Relaxed point defects in Zr2Si (I4/mcm)

Each is one defect in a periodic cell, named by the atoms that it adds and removes. Nearby atoms may have rearranged, and its site needn't be the most stable one. Unless it was free, the lattice is the bulk crystal's, which may come from another functional.

One interstitial Br atom (BrSi24Zr48), relaxed in r2SCAN with the lattice free:
73
Lattice="-6.6961 6.6961 0 6.6639 6.6639 0 0.0161 -6.68 -15.9457" pbc="T T T"
Zr -1.065 -4.425 -15.903
Zr 1.06 -2.3 -15.903
Zr 4.436 -1.136 -15.941
Zr -2.315 -1.05 -15.896
Zr -4.389 1.024 -15.891
Zr 2.269 1.03 -15.902
Zr -1.072 2.259 -15.907
Zr 1.041 4.372 -15.907
Si -0.012 -0.021 -14.588
Si -3.35 3.314 -14.581
Si 3.321 3.312 -14.588
Si -0.014 6.65 -14.581
Zr 1.051 -4.415 -13.278
Zr -1.057 -2.307 -13.271
Zr -4.398 -1.069 -13.262
Zr 2.279 -1.088 -13.283
Zr -2.295 1.034 -13.262
Zr 4.387 1.021 -13.283
Zr 1.038 2.262 -13.274
Zr -1.064 4.364 -13.271
Si -3.357 3.321 -11.955
Si -0.021 6.657 -11.955
Si -0.006 -0.025 -11.948
Si 3.325 3.305 -11.948
Zr 1.05 -2.314 -10.638
Zr -2.296 -1.068 -10.625
Zr -4.397 1.033 -10.635
Zr 2.283 1.017 -10.637
Zr 5.614 2.25 -10.638
Zr -1.066 2.266 -10.634
Zr 1.034 4.366 -10.634
Zr -2.313 5.612 -10.646
Si -0.005 -0.023 -9.316
Si -3.355 3.321 -9.323
Si 3.323 3.305 -9.316
Si -0.022 6.655 -9.323
Zr -2.293 1.037 -7.989
Zr 1.035 2.265 -7.993
Zr 5.616 4.348 -8.001
Zr -1.073 4.373 -8.001
Zr -4.414 5.611 -8.009
Zr 2.263 5.592 -7.989
Zr -2.311 7.714 -8.009
Zr 1.021 8.942 -7.997
Si 0.002 -0.03 -6.691
Si -3.359 3.328 -6.684
Si 3.33 3.298 -6.691
Si -0.028 6.659 -6.684
Zr 2.291 1.008 -5.38
Zr -1.081 2.255 -5.369
Zr -5.639 4.388 -5.365
Zr 1.044 4.38 -5.369
Zr -2.331 5.63 -5.376
Zr 2.253 7.71 -5.37
Zr -1.088 8.939 -5.365
Zr 4.42 5.544 -5.33
Si -3.388 3.397 -4.114
Si -0.097 6.688 -4.114
Si 0.096 -0.002 -4.047
Si 3.301 3.203 -4.047
Zr -2.137 1.514 -2.663
Zr 1.035 2.264 -2.663
Zr -1.143 4.443 -2.663
Zr 1.786 5.437 -2.663
Zr -4.406 5.618 -2.663
Br 4.178 5.785 -2.663
Zr -2.318 7.706 -2.663
Zr 1.144 8.819 -2.663
Zr -0.776 10.74 -2.663
Si 0.096 -0.002 -1.279
Si 3.301 3.203 -1.279
Si -3.388 3.397 -1.212
Si -0.097 6.688 -1.212
